Relaxed structures from a DFT study of W substituting for Al at the (112)[1-10] symmetric tilt grain boundary in θ-CuAl2

They can include metastable forms and reference structures, such as a clean host or a free molecule. Learned potentials proposed many of the starting structures, and made any amorphous part.

A periodic cell (Al91Cu46W), relaxed in r2SCAN with the first 26 atoms held:
138
Lattice="8.4873 4.8752 0 0 9.7504 0 0 0 24.1337" pbc="T T T"
Cu 2.206 10.492 0.028
Al 5.259 6.214 0.235
Cu 5.397 8.657 0.212
Al 5.373 11.349 0.301
Al 1.018 3.475 0.866
Al 1.043 8.431 1.056
Cu 7.33 7.245 1.544
Cu 3.241 7.186 1.645
Cu 7.439 12.091 1.563
Cu 3.236 2.311 1.651
Al 3.938 4.649 1.85
Al 6.684 4.675 1.794
Al 3.839 9.618 1.832
Al 6.823 9.653 1.849
Cu 1.075 7.252 22.241
Cu 5.279 7.357 22.188
Al 4.603 9.841 22.171
Cu 5.276 12.266 22.185
Cu 1.073 2.346 22.286
Al 7.438 8.477 22.813
Al 7.352 13.242 23.09
Al 3.236 3.047 23.456
Al 3.141 7.976 23.458
Al 8.261 5.855 23.911
Al 8.46 10.733 23.936
Cu 2.489 5.522 24.067
Al 1.086 1.111 2.42
Al 1.131 5.883 2.392
Al 5.325 7.299 3.093
Al 5.345 12.128 3.08
Al 2.423 3.534 3.829
Cu 3.226 6.014 3.816
Cu 7.45 6.044 3.756
Al 2.438 8.417 3.838
Al 8.253 8.43 3.788
Cu 3.225 10.895 3.847
Cu 7.496 10.94 3.805
Al 8.261 13.341 3.779
Al 5.36 4.732 4.458
Al 5.353 9.612 4.469
Al 1.098 1.237 5.237
Al 1.122 6.121 5.243
Al 4.018 2.382 5.902
Cu 3.234 4.81 5.888
Cu 7.491 4.857 5.868
Al 3.983 7.256 5.917
Al 6.707 7.288 5.871
Cu 3.226 9.703 5.928
Cu 7.482 9.724 5.865
Al 6.734 12.184 5.901
Al 1.105 3.579 6.55
Al 1.107 8.465 6.588
Al 5.376 4.909 7.276
Al 5.352 9.78 7.294
Cu 7.468 8.532 7.947
Al 8.271 11.035 7.926
Cu 3.263 3.63 7.975
Al 2.458 6.055 7.975
Al 8.273 6.171 7.989
Cu 3.249 8.491 8.012
Al 2.462 10.962 8.041
Cu 7.487 13.452 8.004
Al 5.359 7.214 8.62
Al 5.411 12.123 8.597
Al 1.126 3.504 9.343
Al 1.131 8.767 9.4
Al 6.758 9.881 9.857
Al 4.036 4.772 10.031
Cu 3.349 2.404 10.075
Al 7.124 5.046 10.089
Cu 3.229 7.216 10.09
Al 3.706 9.712 10.145
Cu 7.323 7.459 10.199
Cu 7.425 12.256 10.219
Al 1.04 6.097 10.539
W 1.175 1.286 11.053
Al 5.3 6.643 11.397
Al 5.289 11.496 11.412
Al 0.18 3.833 11.807
Al 0.212 8.712 11.901
Cu 6.082 9.065 12.032
Cu 6.153 4.069 12.053
Cu 3.019 5.833 12.138
Al 3.062 3.144 12.342
Al 3.16 8.3 12.332
Al 7.531 6.19 12.86
Al 7.52 11.144 12.903
Cu 1.037 2.55 13.675
Cu 1.147 7.372 13.678
Cu 5.298 7.409 13.718
Al 1.791 10.006 13.722
Cu 5.221 12.288 13.728
Al 1.689 4.981 13.924
Al 4.594 5.007 13.862
Al 4.548 9.933 13.891
Al 7.367 8.712 14.426
Al 7.362 13.577 14.432
Al 3.149 2.491 15.161
Al 3.174 7.35 15.175
Al 0.232 1.29 15.815
Al 0.224 6.206 15.828
Cu 1.027 8.619 15.783
Cu 0.994 3.688 15.854
Cu 5.262 3.741 15.881
Al 6.034 6.206 15.884
Cu 5.265 8.614 15.878
Al 6.047 11.085 15.869
Al 3.136 5.012 16.526
Al 3.139 9.877 16.514
Al 7.37 8.53 17.277
Al 7.387 13.414 17.259
Al 1.777 2.463 17.925
Cu 1.011 4.919 17.912
Al 1.773 7.351 17.914
Cu 1.012 9.782 17.899
Cu 5.25 4.927 17.967
Al 4.489 7.373 17.959
Cu 5.263 9.818 17.971
Al 4.49 12.244 17.953
Al 7.379 6.178 18.577
Al 7.386 11.066 18.584
Al 3.132 9.723 19.344
Al 3.131 4.849 19.36
Cu 1.003 1.231 20.003
Al 0.204 3.613 19.982
Al 6.04 3.677 20.044
Cu 1.005 6.111 20.007
Cu 5.258 6.145 20.047
Al 0.22 8.494 19.986
Al 6.029 8.561 20.061
Cu 5.262 11.009 20.065
Al 3.128 2.495 20.685
Al 3.129 7.389 20.679
Al 7.384 5.937 21.372
Al 7.401 10.927 21.396
Al 1.725 4.749 21.906
Al 1.762 9.657 21.916
Al 4.55 4.926 22.078

A periodic cell (Al91Cu46W), relaxed in r2SCAN with the first 26 atoms held:
138
Lattice="8.4873 4.8752 0 0 9.7504 0 0 0 24.1337" pbc="T T T"
Cu 2.206 10.492 0.028
Al 5.259 6.214 0.235
Cu 5.397 8.657 0.212
Al 5.373 11.349 0.301
Al 1.018 3.475 0.866
Al 1.043 8.431 1.056
Cu 7.33 7.245 1.544
Cu 3.241 7.186 1.645
Cu 7.439 12.091 1.563
Cu 3.236 2.311 1.651
Al 3.938 4.649 1.85
Al 6.684 4.675 1.794
Al 3.839 9.618 1.832
Al 6.823 9.653 1.849
Cu 1.075 7.252 22.241
Cu 5.279 7.357 22.188
Al 4.603 9.841 22.171
Cu 5.276 12.266 22.185
Cu 1.073 2.346 22.286
Al 7.438 8.477 22.813
Al 7.352 13.242 23.09
Al 3.236 3.047 23.456
Al 3.141 7.976 23.458
Al 8.261 5.855 23.911
Al 8.46 10.733 23.936
Cu 2.489 5.522 24.067
Al 1.086 1.106 2.406
Al 1.127 5.874 2.395
Al 5.321 7.291 3.087
Al 5.347 12.133 3.075
Cu 7.452 6.047 3.738
Al 2.412 3.538 3.817
Cu 3.222 6.012 3.812
Al 2.446 8.41 3.826
Al 8.241 8.43 3.786
Cu 3.228 10.898 3.833
Cu 7.485 10.93 3.803
Al 8.262 13.332 3.769
Al 5.344 4.747 4.458
Al 5.352 9.605 4.474
Al 1.098 1.216 5.214
Al 1.112 6.097 5.23
Cu 7.477 4.847 5.83
Al 3.998 2.381 5.894
Cu 3.214 4.796 5.886
Al 4.011 7.244 5.906
Al 6.694 7.275 5.881
Cu 3.241 9.691 5.896
Cu 7.462 9.708 5.873
Al 6.689 12.185 5.857
Al 1.106 3.557 6.516
Al 1.093 8.465 6.517
Al 5.354 4.944 7.256
Al 5.362 9.742 7.34
Al 2.426 6.063 7.924
Al 8.288 6.132 7.908
Al 8.218 11.042 7.854
Cu 3.247 3.608 8
Cu 3.234 8.478 7.969
Cu 7.497 8.486 7.96
Al 2.499 10.927 7.974
Cu 7.459 13.461 7.972
Al 5.374 12.117 8.601
Al 5.372 7.254 8.778
Al 1.133 3.517 9.299
Al 1.11 8.807 9.288
Al 6.828 9.862 9.876
Al 3.964 4.714 10.047
Al 6.806 5.038 9.981
Cu 3.259 2.265 10.114
Cu 3.075 7.28 10.094
Al 4.015 9.567 10.109
Cu 7.375 12.317 10.193
Al 0.936 6.146 10.293
Cu 7.512 7.425 10.319
Al 1.193 1.364 11.12
W 5.199 6.535 11.399
Al 5.282 11.543 11.402
Al 0.372 8.629 11.842
Al 0.316 4.041 11.902
Cu 2.641 5.601 11.981
Cu 6.409 4.009 12.149
Cu 6.231 9.053 12.077
Al 3.094 3.103 12.408
Al 3.236 8.053 12.465
Al 7.396 6.267 12.861
Al 7.453 11.202 12.995
Al 4.661 5.102 13.63
Cu 1.028 2.466 13.673
Cu 1.151 7.315 13.733
Cu 5.225 12.313 13.746
Cu 5.325 7.502 13.818
Al 1.854 9.885 13.857
Al 4.574 9.944 13.869
Al 1.873 4.959 14.114
Al 7.425 8.731 14.478
Al 7.42 13.615 14.469
Al 3.151 2.473 15.171
Al 3.188 7.357 15.277
Al 0.219 1.274 15.827
Cu 5.256 3.782 15.849
Cu 1.018 8.587 15.844
Cu 1.002 3.651 15.904
Al 0.202 6.178 15.873
Al 6.014 6.212 15.895
Cu 5.28 8.647 15.922
Al 6.034 11.115 15.886
Al 3.149 4.977 16.579
Al 3.131 9.892 16.552
Al 7.378 8.536 17.315
Al 7.369 13.408 17.274
Al 1.776 7.344 17.938
Cu 1.005 9.772 17.934
Al 1.798 2.447 17.958
Cu 1.017 4.902 17.952
Cu 5.254 4.931 17.968
Al 4.499 7.387 17.983
Cu 5.26 9.834 17.985
Al 4.499 12.263 17.967
Al 7.378 6.177 18.584
Al 7.387 11.063 18.601
Al 3.138 4.837 19.39
Al 3.129 9.73 19.366
Cu 0.996 1.227 20.019
Al 0.2 3.606 20.001
Al 6.034 3.676 20.049
Cu 1.005 6.111 20.019
Al 0.209 8.494 20.004
Cu 5.26 6.148 20.053
Al 6.032 8.568 20.079
Cu 5.261 11.009 20.078
Al 3.127 2.494 20.697
Al 3.132 7.387 20.684
Al 7.378 5.931 21.382
Al 7.395 10.923 21.404
Al 1.722 4.745 21.917
Al 1.752 9.654 21.926
Al 4.538 4.926 22.078

A slab (Al91Cu46W), relaxed in r2SCAN with the first 26 atoms held:
138
Lattice="8.4873 4.8752 0 0 9.7504 0 0 0 36.73" pbc="T T F"
Al 4.653 9.861 16.33
Cu 5.326 12.283 16.344
Cu 1.134 2.365 16.442
Cu 1.128 7.278 16.404
Cu 5.34 7.372 16.353
Al 7.498 8.501 16.944
Al 7.402 13.268 17.236
Al 3.289 3.054 17.622
Al 3.202 7.982 17.62
Al 0.022 5.878 18.091
Al 8.321 5.877 18.073
Cu 2.542 5.522 18.235
Cu 2.274 10.495 18.33
Al 5.314 6.227 18.544
Cu 5.461 8.673 18.502
Al 5.428 11.358 18.605
Al 1.071 3.484 19.176
Al 1.094 8.432 19.334
Cu 7.394 7.242 19.864
Cu 7.496 12.094 19.878
Cu 3.29 2.313 19.969
Cu 3.291 7.186 19.957
Al 6.75 4.679 20.083
Al 3.899 9.619 20.14
Al 6.899 9.654 20.135
Al 3.986 4.658 20.159
Al 3.211 8.264 6.573
Cu 3.205 5.999 7.177
Al 1 4.97 7.381
Al 5.406 4.978 7.418
Al 7.599 6.263 7.437
Al 7.295 11.134 7.437
Cu 1.145 7.428 7.78
Cu 5.268 7.436 7.798
Cu 1.094 2.544 7.934
Al 3.202 3.734 8.01
Al 1.81 9.977 7.963
Al 4.608 9.978 7.975
Cu 5.318 12.301 7.953
Al 7.375 8.671 8.578
Al 7.522 13.542 8.574
Al 3.207 7.115 9.372
W 3.211 1.919 9.796
Al 0.324 6.155 9.943
Al 0.345 1.319 10.043
Cu 1.067 3.76 9.975
Cu 5.351 3.771 9.994
Al 6.095 6.17 9.971
Cu 1.076 8.546 9.984
Cu 5.331 8.557 10.011
Al 6.075 11.084 10.065
Al 3.204 4.76 10.735
Al 3.198 9.379 10.909
Al 7.441 8.591 11.4
Al 7.447 13.464 11.402
Al 1.851 2.529 12.112
Cu 1.057 4.948 12.081
Cu 5.346 4.963 12.115
Al 1.81 7.337 12.098
Al 4.582 7.351 12.125
Cu 1.072 9.784 12.117
Al 4.562 12.301 12.129
Cu 5.322 9.804 12.154
Al 7.458 6.226 12.722
Al 7.43 11.103 12.725
Al 3.2 4.885 13.529
Al 3.201 9.688 13.631
Al 0.267 3.651 14.145
Cu 1.082 1.269 14.165
Al 6.101 3.709 14.213
Cu 1.057 6.14 14.173
Cu 5.331 6.17 14.212
Al 0.261 8.519 14.185
Al 6.108 8.584 14.244
Cu 5.309 11.04 14.211
Al 3.189 2.526 14.843
Al 3.192 7.381 14.895
Al 7.46 5.964 15.527
Al 7.44 10.964 15.547
Al 1.78 4.775 16.077
Al 1.799 9.68 16.102
Al 4.606 4.945 16.247
Al 1.146 1.106 20.708
Al 1.185 5.899 20.694
Al 5.377 7.29 21.393
Al 5.401 12.127 21.386
Cu 7.51 6.038 22.041
Al 2.465 3.542 22.134
Cu 3.274 6.015 22.135
Al 2.486 8.417 22.135
Al 8.301 8.424 22.088
Cu 7.548 10.931 22.091
Al 8.31 13.328 22.068
Cu 3.271 10.903 22.16
Al 5.393 4.736 22.74
Al 5.396 9.606 22.741
Al 1.135 1.232 23.543
Al 1.153 6.109 23.552
Cu 7.522 4.836 24.132
Cu 7.525 9.707 24.149
Cu 3.243 4.812 24.216
Al 6.74 7.263 24.15
Cu 3.243 9.69 24.22
Al 6.742 12.142 24.153
Al 4.002 2.396 24.258
Al 4.001 7.268 24.252
Al 1.144 3.572 24.909
Al 1.145 8.451 24.907
Al 5.359 4.922 25.487
Al 5.359 9.796 25.487
Al 8.346 6.108 26.234
Cu 7.499 8.463 26.22
Al 8.343 10.983 26.244
Cu 7.502 13.343 26.211
Al 2.525 6.096 26.35
Cu 3.227 3.64 26.361
Cu 3.231 8.516 26.36
Al 2.528 10.97 26.354
Al 5.306 7.295 26.992
Al 5.306 12.174 26.991
Al 1.038 3.646 27.783
Al 6.477 5.005 27.85
Al 1.038 8.52 27.777
Al 6.468 9.88 27.852
Cu 7.354 7.359 28.544
Cu 7.354 12.232 28.538
Cu 3.256 2.39 28.595
Al 3.431 4.83 28.609
Cu 3.255 7.265 28.591
Al 3.429 9.704 28.616
Al 1.002 1.22 28.952
Al 1.004 6.097 28.955
Cu 5.361 3.729 29.608
Cu 5.36 8.605 29.614
Al 5.335 6.233 29.931
Al 5.333 11.109 29.939
Al 7.636 4.589 30.194
Al 7.631 9.48 30.199

A slab (Al91Cu46W), relaxed in r2SCAN with the first 26 atoms held:
138
Lattice="8.4873 4.8752 0 0 9.7504 0 0 0 36.73" pbc="T T F"
Al 4.653 9.861 16.33
Cu 5.326 12.283 16.344
Cu 1.134 2.365 16.442
Cu 1.128 7.278 16.404
Cu 5.34 7.372 16.353
Al 7.498 8.501 16.944
Al 7.402 13.268 17.236
Al 3.289 3.054 17.622
Al 3.202 7.982 17.62
Al 0.022 5.878 18.091
Al 8.321 5.877 18.073
Cu 2.542 5.522 18.235
Cu 2.274 10.495 18.33
Al 5.314 6.227 18.544
Cu 5.461 8.673 18.502
Al 5.428 11.358 18.605
Al 1.071 3.484 19.176
Al 1.094 8.432 19.334
Cu 7.394 7.242 19.864
Cu 7.496 12.094 19.878
Cu 3.29 2.313 19.969
Cu 3.291 7.186 19.957
Al 6.75 4.679 20.083
Al 3.899 9.619 20.14
Al 6.899 9.654 20.135
Al 3.986 4.658 20.159
Al 3.202 8.309 6.548
Al 3.197 3.476 6.978
Cu 3.196 6.037 7.184
Al 7.553 6.225 7.542
Al 7.319 11.096 7.539
Al 1.125 4.957 7.66
Al 5.258 4.963 7.691
Cu 1.129 7.43 7.793
Cu 5.267 7.438 7.807
Cu 1.134 2.533 7.919
Cu 5.261 12.289 7.933
Al 1.745 9.94 7.954
Al 4.638 9.944 7.98
Al 7.388 8.643 8.604
Al 7.488 13.513 8.596
Al 3.201 7.389 9.352
Al 3.202 2.395 9.472
Cu 1.092 3.785 10.004
Cu 5.312 3.791 10.026
Al 0.33 6.216 10.023
Al 6.062 6.232 10.045
Cu 1.066 8.611 10.009
Cu 5.324 8.621 10.044
Al 0.313 1.343 10.062
Al 6.083 11.104 10.082
Al 3.2 5.051 10.681
Al 3.193 9.828 10.711
Al 7.439 8.575 11.437
Al 7.438 13.449 11.436
Al 1.837 2.51 12.095
Cu 1.074 4.942 12.103
Cu 5.318 4.958 12.131
Al 1.84 7.386 12.087
Al 4.542 7.399 12.115
Cu 1.064 9.817 12.104
Cu 5.32 9.838 12.148
Al 4.558 12.281 12.121
Al 7.44 6.224 12.748
Al 7.44 11.096 12.753
Al 3.197 4.88 13.523
Al 3.189 9.725 13.52
Cu 1.067 1.266 14.179
Al 0.257 3.642 14.151
Al 6.099 3.703 14.211
Cu 1.058 6.143 14.174
Cu 5.325 6.17 14.214
Al 0.273 8.525 14.163
Al 6.085 8.586 14.228
Cu 5.315 11.035 14.23
Al 3.188 2.524 14.854
Al 3.192 7.402 14.863
Al 7.444 5.951 15.543
Al 7.451 10.955 15.561
Al 1.782 4.774 16.07
Al 1.817 9.68 16.083
Al 4.6 4.947 16.244
Al 1.136 1.101 20.71
Al 1.186 5.905 20.708
Al 5.368 7.28 21.381
Al 5.409 12.145 21.378
Cu 3.271 6.013 22.144
Cu 7.491 6.045 22.052
Al 2.483 8.412 22.138
Al 8.301 8.43 22.108
Cu 3.284 10.923 22.142
Cu 7.549 10.925 22.1
Al 8.31 13.325 22.083
Al 2.467 3.558 22.157
Al 5.42 9.61 22.695
Al 5.361 4.75 22.781
Al 1.129 1.19 23.514
Al 1.158 6.183 23.573
Cu 7.489 4.814 24.125
Al 4.061 7.273 24.246
Al 6.778 7.268 24.179
Cu 3.252 9.689 24.172
Cu 7.566 9.735 24.203
Al 6.708 12.152 24.167
Al 3.962 2.413 24.267
Cu 3.227 4.856 24.281
Al 1.166 3.538 24.885
Al 1.143 8.508 24.956
Al 5.38 9.785 25.386
Al 5.346 4.916 25.602
Al 8.247 6.002 26.258
Cu 7.624 8.446 26.267
Cu 3.425 8.558 26.346
Al 2.508 10.902 26.341
Al 8.38 11.076 26.271
Cu 7.343 13.4 26.259
Cu 3.142 3.673 26.426
Al 2.59 6.226 26.423
Al 5.215 12.17 26.946
Al 5.481 7.221 26.985
W 1.125 8.678 27.632
Al 6.328 9.807 27.768
Al 1.028 3.843 27.982
Cu 7.286 12.041 28.288
Cu 3.287 2.443 28.628
Al 7.31 4.814 28.568
Cu 3.414 7.281 28.599
Al 3.439 4.849 28.698
Cu 7.434 7.479 28.656
Al 3.376 9.689 28.706
Al 1.084 1.28 28.821
Al 1.101 6.39 29.028
Cu 5.429 3.74 29.632
Al 5.43 6.25 29.72
Cu 5.396 8.643 29.667
Al 5.242 11.124 29.899
Al 7.624 9.715 30.089
Al 7.533 12.425 30.723

A slab (Al91Cu46W), relaxed in r2SCAN with the first 26 atoms held:
138
Lattice="8.4873 4.8752 0 0 9.7504 0 0 0 36.73" pbc="T T F"
Al 4.653 9.861 16.33
Cu 5.326 12.283 16.344
Cu 1.134 2.365 16.442
Cu 1.128 7.278 16.404
Cu 5.34 7.372 16.353
Al 7.498 8.501 16.944
Al 7.402 13.268 17.236
Al 3.289 3.054 17.622
Al 3.202 7.982 17.62
Al 0.022 5.878 18.091
Al 8.321 5.877 18.073
Cu 2.542 5.522 18.235
Cu 2.274 10.495 18.33
Al 5.314 6.227 18.544
Cu 5.461 8.673 18.502
Al 5.428 11.358 18.605
Al 1.071 3.484 19.176
Al 1.094 8.432 19.334
Cu 7.394 7.242 19.864
Cu 7.496 12.094 19.878
Cu 3.29 2.313 19.969
Cu 3.291 7.186 19.957
Al 6.75 4.679 20.083
Al 3.899 9.619 20.14
Al 6.899 9.654 20.135
Al 3.986 4.658 20.159
Al 3.182 8.346 6.565
Al 3.11 3.509 6.97
Cu 3.176 6.063 7.185
Al 7.5 6.223 7.495
Al 7.314 11.32 7.522
Al 5.23 4.946 7.649
Al 1.055 5.014 7.56
Cu 1.136 7.465 7.748
Cu 5.251 7.471 7.744
Al 1.475 9.924 7.799
Cu 1.053 2.586 7.859
Cu 5.154 12.316 7.923
Al 4.589 9.982 7.971
Al 7.337 8.73 8.452
W 7.442 13.678 8.751
Al 3.262 7.396 9.337
Al 3.086 2.37 9.41
Cu 0.992 3.821 9.932
Al 0.305 1.278 10.027
Al 6.042 6.146 10.024
Al 0.33 6.343 9.958
Cu 1.206 8.647 10.017
Cu 5.388 8.62 9.992
Al 6.073 11.218 10.04
Cu 5.148 3.793 10.052
Al 3.139 5.055 10.687
Al 3.241 9.843 10.718
Al 7.431 8.544 11.424
Al 7.424 13.506 11.409
Cu 1.03 4.979 12.041
Al 1.771 2.526 12.065
Al 1.887 7.394 12.083
Al 4.578 7.407 12.094
Cu 1.091 9.82 12.127
Cu 5.343 9.863 12.1
Al 4.484 12.278 12.129
Cu 5.272 4.953 12.161
Al 7.431 11.153 12.728
Al 7.431 6.2 12.768
Al 3.158 4.896 13.528
Al 3.213 9.746 13.528
Al 0.248 3.658 14.121
Al 0.262 8.531 14.146
Cu 1.076 1.283 14.187
Al 6.093 3.703 14.202
Cu 1.054 6.147 14.16
Cu 5.301 6.179 14.221
Al 6.081 8.589 14.206
Cu 5.312 11.034 14.225
Al 3.19 2.534 14.855
Al 3.182 7.41 14.863
Al 7.44 5.942 15.535
Al 7.452 10.958 15.542
Al 1.771 4.774 16.067
Al 1.801 9.677 16.09
Al 4.597 4.946 16.251
Al 1.14 1.105 20.706
Al 1.183 5.896 20.694
Al 5.377 7.288 21.394
Al 5.401 12.124 21.386
Cu 7.507 6.037 22.045
Al 2.463 3.542 22.134
Cu 3.273 6.016 22.137
Al 2.483 8.415 22.135
Al 8.299 8.423 22.091
Cu 7.547 10.929 22.093
Al 8.308 13.327 22.07
Cu 3.268 10.901 22.157
Al 5.393 4.732 22.739
Al 5.395 9.607 22.741
Al 1.132 1.229 23.54
Al 1.151 6.106 23.551
Cu 7.521 4.833 24.136
Cu 3.242 4.81 24.215
Al 6.739 7.261 24.152
Cu 3.24 9.69 24.221
Cu 7.522 9.704 24.153
Al 6.738 12.139 24.153
Al 4.001 2.393 24.256
Al 3.998 7.267 24.251
Al 1.141 3.569 24.908
Al 1.142 8.447 24.906
Al 5.357 4.917 25.488
Al 5.356 9.793 25.49
Al 8.345 6.103 26.238
Cu 7.498 8.459 26.223
Al 8.341 10.979 26.245
Cu 7.499 13.339 26.213
Al 2.523 6.092 26.35
Cu 3.225 3.636 26.359
Cu 3.228 8.512 26.359
Al 2.528 10.967 26.356
Al 5.303 7.292 26.993
Al 5.304 12.172 26.994
Al 1.038 3.64 27.782
Al 1.036 8.516 27.778
Al 6.474 5.003 27.851
Al 6.464 9.877 27.853
Cu 7.351 7.355 28.544
Cu 7.352 12.228 28.54
Cu 3.252 2.386 28.596
Al 3.43 4.827 28.607
Cu 3.252 7.262 28.593
Al 3.425 9.7 28.618
Al 0.999 1.215 28.954
Al 1.001 6.091 28.953
Cu 5.358 3.726 29.609
Cu 5.357 8.601 29.616
Al 5.333 6.229 29.933
Al 5.329 11.106 29.939
Al 7.631 4.586 30.196
Al 7.626 9.477 30.199

A slab (Al91Cu46W), relaxed in r2SCAN with the first 26 atoms held:
138
Lattice="8.4873 4.8752 0 0 9.7504 0 0 0 36.73" pbc="T T F"
Al 4.653 9.861 16.33
Cu 5.326 12.283 16.344
Cu 1.134 2.365 16.442
Cu 1.128 7.278 16.404
Cu 5.34 7.372 16.353
Al 7.498 8.501 16.944
Al 7.402 13.268 17.236
Al 3.289 3.054 17.622
Al 3.202 7.982 17.62
Al 0.022 5.878 18.091
Al 8.321 5.877 18.073
Cu 2.542 5.522 18.235
Cu 2.274 10.495 18.33
Al 5.314 6.227 18.544
Cu 5.461 8.673 18.502
Al 5.428 11.358 18.605
Al 1.071 3.484 19.176
Al 1.094 8.432 19.334
Cu 7.394 7.242 19.864
Cu 7.496 12.094 19.878
Cu 3.29 2.313 19.969
Cu 3.291 7.186 19.957
Al 6.75 4.679 20.083
Al 3.899 9.619 20.14
Al 6.899 9.654 20.135
Al 3.986 4.658 20.159
Al 3.176 8.115 6.42
Al 3.238 3.424 6.975
Cu 3.223 5.911 7.253
Al 1.058 4.793 7.442
Al 7.773 5.786 7.377
Al 5.344 4.859 7.652
Cu 5.313 7.359 7.7
Cu 1.252 2.326 7.838
Cu 1.111 7.228 7.774
Al 1.817 9.715 7.933
Al 4.555 9.839 7.887
Cu 5.219 12.17 7.91
W 7.184 10.476 8.107
Al 7.455 13.096 8.526
Al 7.519 8.045 8.617
Al 3.237 7.456 9.26
Al 3.206 2.382 9.5
Cu 1.099 3.74 9.942
Cu 5.445 8.645 9.942
Al 0.393 1.258 10.032
Cu 5.294 3.787 9.998
Al 6.035 6.172 9.995
Cu 1.044 8.565 9.994
Al 0.294 6.191 10.058
Al 6.002 11.145 10.223
Al 3.188 5.091 10.606
Al 3.222 9.777 10.704
Al 7.431 13.444 11.432
Al 7.46 8.557 11.457
Al 1.829 2.503 12.1
Cu 1.086 4.935 12.071
Cu 5.312 4.975 12.104
Al 1.852 7.37 12.073
Al 4.562 7.414 12.058
Cu 1.074 9.805 12.097
Cu 5.318 9.808 12.168
Al 4.518 12.303 12.154
Al 7.445 6.206 12.756
Al 7.443 11.088 12.762
Al 3.187 4.888 13.502
Al 3.193 9.721 13.522
Al 0.272 3.641 14.146
Cu 1.071 1.257 14.185
Al 6.091 3.711 14.2
Cu 1.059 6.14 14.171
Cu 5.312 6.173 14.205
Al 0.275 8.524 14.152
Al 6.09 8.579 14.23
Cu 5.313 11.037 14.236
Al 3.187 2.53 14.854
Al 3.187 7.398 14.863
Al 7.441 5.944 15.535
Al 7.452 10.95 15.558
Al 1.781 4.779 16.071
Al 1.81 9.675 16.089
Al 4.601 4.944 16.242
Al 1.145 1.1 20.709
Al 1.184 5.892 20.693
Al 5.376 7.288 21.395
Al 5.403 12.125 21.389
Cu 7.509 6.038 22.042
Al 2.464 3.541 22.134
Cu 3.275 6.015 22.136
Al 2.486 8.416 22.134
Al 8.3 8.425 22.091
Cu 7.55 10.929 22.093
Al 8.311 13.325 22.071
Cu 3.27 10.901 22.16
Al 5.394 4.733 22.74
Al 5.397 9.605 22.741
Al 1.134 1.229 23.543
Al 1.152 6.108 23.551
Cu 7.522 4.835 24.134
Cu 3.241 4.81 24.215
Al 6.739 7.262 24.151
Cu 3.243 9.689 24.223
Cu 7.525 9.705 24.153
Al 6.741 12.14 24.152
Al 4.001 2.393 24.256
Al 4 7.267 24.25
Al 1.142 3.567 24.909
Al 1.145 8.45 24.909
Al 5.357 4.918 25.486
Al 5.359 9.793 25.49
Al 8.346 6.105 26.239
Cu 7.499 8.46 26.223
Al 8.343 10.981 26.243
Cu 7.502 13.34 26.213
Al 2.526 6.094 26.349
Cu 3.226 3.638 26.359
Cu 3.232 8.514 26.36
Al 2.53 10.968 26.356
Al 5.307 7.292 26.992
Al 5.307 12.172 26.99
Al 1.038 3.64 27.784
Al 6.472 5.002 27.848
Al 1.039 8.521 27.779
Al 6.47 9.88 27.855
Cu 7.354 7.353 28.544
Cu 7.354 12.232 28.54
Cu 3.259 2.388 28.596
Al 3.432 4.828 28.607
Cu 3.255 7.264 28.591
Al 3.43 9.702 28.618
Al 1.006 1.218 28.958
Al 1.001 6.093 28.95
Cu 5.361 3.727 29.611
Cu 5.36 8.602 29.615
Al 5.335 6.231 29.931
Al 5.337 11.106 29.942
Al 7.638 4.591 30.189
Al 7.633 9.471 30.2
